Relaxed crystal structures

LiYMo3O8 (P3m1), relaxed in r2SCAN+U:
{"group": "P3m1", "cell": {"a": 6.093, "c": 4.976}, "sites": [["Li", "1a", 0, 0, 0], ["Y", "1b", "1/3", "2/3", 0.0586], ["Mo", "3d", 0.829, 0.171, 0.5629], ["O", "1a", 0, 0, 0.3525], ["O", "1c", "2/3", "1/3", 0.7939], ["O", "3d", 0.1529, 0.8471, 0.7958], ["O", "3d", 0.5035, 0.4965, 0.3551]]}

Li2Y2MoO5 (C2/c), relaxed in r2SCAN+U:
{"group": "C2/c", "cell": {"a": 6.219, "b": 15.646, "c": 6.164, "beta": 119.85}, "sites": [["Mo", "4e", 0, -0.0017, 0.25], ["Y", "4e", 0, 0.2038, 0.25], ["Li", "4e", 0, 0.413, 0.25], ["Y", "4e", 0, 0.5998, 0.25], ["Li", "4e", 0, 0.801, 0.25], ["O", "8f", 0.9509, 0.1009, 0.4834], ["O", "8f", 0.0716, 0.2969, 0.5452], ["O", "4b", 0, 0.5, 0]]}

Y2Mo2O5 (P42/m), relaxed in r2SCAN+U:
{"group": "P4_2/m", "cell": {"a": 6.587, "c": 5.588}, "sites": [["Y", "4j", 0.2489, 0.086, 0], ["Mo", "4j", 0.3099, 0.5748, 0], ["O", "8k", 0.186, 0.3709, 0.2565], ["O", "2e", 0, 0, 0.25]]}

Li2MoO2 (Immm), relaxed in r2SCAN+U:
{"group": "Immm", "cell": {"a": 3.551, "b": 3.007, "c": 10.179}, "sites": [["Mo", "2b", 0, 0.5, 0.5], ["Li", "4j", 0.5, 0, 0.2798], ["O", "4i", 0, 0, 0.3482]]}

Li2Y2MoO5 (P-1), relaxed in r2SCAN+U:
{"group": "P-1", "cell": {"a": 5.318, "b": 3.476, "c": 13.857, "alpha": 90.7, "beta": 83.67, "gamma": 95.27}, "sites": [["Mo", "1f", 0.5, 0, 0.5], ["Mo", "1g", 0, 0.5, 0.5], ["Y", "2i", 0.8961, 0.2185, 0.1008], ["Y", "2i", 0.6652, 0.6605, 0.2986], ["Li", "2i", 0.4067, 0.6849, 0.0893], ["Li", "2i", 0.1997, 0.0459, 0.288], ["O", "2i", 0.756, 0.7029, 0.0094], ["O", "2i", 0.0178, 0.7367, 0.1889], ["O", "2i", 0.5435, 0.1536, 0.2065], ["O", "2i", 0.2989, 0.7056, 0.3888], ["O", "2i", 0.8048, 0.19, 0.3872]]}

Li3YMo2O6 (C2/m), relaxed in r2SCAN+U:
{"group": "C2/m", "cell": {"a": 5.413, "b": 9.628, "c": 5.269, "beta": 107.6}, "sites": [["Mo", "4g", 0, 0.1671, 0], ["Y", "2b", 0, 0.5, 0], ["Li", "2c", 0, 0, 0.5], ["Li", "4h", 0, 0.6948, 0.5], ["O", "4i", 0.2157, 0, 0.234], ["O", "8j", 0.2429, 0.327, 0.2423]]}

Li2Y2MoO5 (P-1), relaxed in r2SCAN:
{"group": "P-1", "cell": {"a": 5.476, "b": 8.509, "c": 10.503, "alpha": 106.58, "beta": 98.4, "gamma": 97.04}, "sites": [["Li", "2i", 0.0071, 0.5861, 0.2655], ["Li", "2i", 0.1736, 0.2036, 0.9247], ["Li", "2i", 0.3203, 0.7908, 0.5744], ["Li", "2i", 0.4686, 0.4009, 0.2208], ["Y", "2i", 0.0877, 0.8078, 0.8319], ["Y", "2i", 0.2227, 0.3955, 0.4722], ["Y", "2i", 0.2776, 0.6012, 0.026], ["Y", "2i", 0.4289, 0.1944, 0.6744], ["Mo", "2i", 0.1393, 0.9969, 0.3698], ["Mo", "2i", 0.3817, 0.9997, 0.1162], ["O", "1a", 0, 0, 0], ["O", "1f", 0.5, 0, 0.5], ["O", "2i", 0.038, 0.1843, 0.5455], ["O", "2i", 0.0911, 0.4044, 0.1018], ["O", "2i", 0.1456, 0.599, 0.6463], ["O", "2i", 0.1906, 0.8017, 0.1957], ["O", "2i", 0.238, 0.0038, 0.7495], ["O", "2i", 0.3059, 0.1931, 0.293], ["O", "2i", 0.3534, 0.4018, 0.8493], ["O", "2i", 0.4066, 0.6012, 0.4053], ["O", "2i", 0.4738, 0.7923, 0.9486]]}
